Relaxed crystal structures

U2VN3 (Immm), relaxed in r2SCAN:
{"group": "Immm", "cell": {"a": 3.293, "b": 3.798, "c": 12.467}, "sites": [["V", "2a", 0, 0, 0], ["U", "4i", 0, 0, 0.3528], ["N", "2d", 0.5, 0, 0.5], ["N", "4i", 0, 0, 0.1676]]}

Th2NbN3 (Immm), relaxed in r2SCAN:
{"group": "Immm", "cell": {"a": 3.51, "b": 4.03, "c": 13.235}, "sites": [["Nb", "2a", 0, 0, 0], ["Th", "4i", 0, 0, 0.349], ["N", "2d", 0.5, 0, 0.5], ["N", "4i", 0, 0, 0.1657]]}

Pa2VN3 (Immm), relaxed in r2SCAN:
{"group": "Immm", "cell": {"a": 3.352, "b": 3.848, "c": 12.461}, "sites": [["V", "2a", 0, 0, 0], ["Pa", "4i", 0, 0, 0.3546], ["N", "2d", 0.5, 0, 0.5], ["N", "4i", 0, 0, 0.1699]]}

Th2WN3 (Immm), relaxed in r2SCAN:
{"group": "Immm", "cell": {"a": 3.5, "b": 3.946, "c": 13.132}, "sites": [["W", "2a", 0, 0, 0], ["Th", "4i", 0, 0, 0.3504], ["N", "2d", 0.5, 0, 0.5], ["N", "4i", 0, 0, 0.1652]]}

Pa2TiN3 (Immm), relaxed in r2SCAN:
{"group": "Immm", "cell": {"a": 3.344, "b": 3.881, "c": 12.676}, "sites": [["Ti", "2a", 0, 0, 0], ["Pa", "4i", 0, 0, 0.3509], ["N", "2d", 0.5, 0, 0.5], ["N", "4i", 0, 0, 0.1681]]}

Th2VN3 (Immm), relaxed in r2SCAN:
{"group": "Immm", "cell": {"a": 3.544, "b": 3.841, "c": 13.048}, "sites": [["V", "2a", 0, 0, 0], ["Th", "4i", 0, 0, 0.3536], ["N", "2d", 0.5, 0, 0.5], ["N", "4i", 0, 0, 0.1673]]}
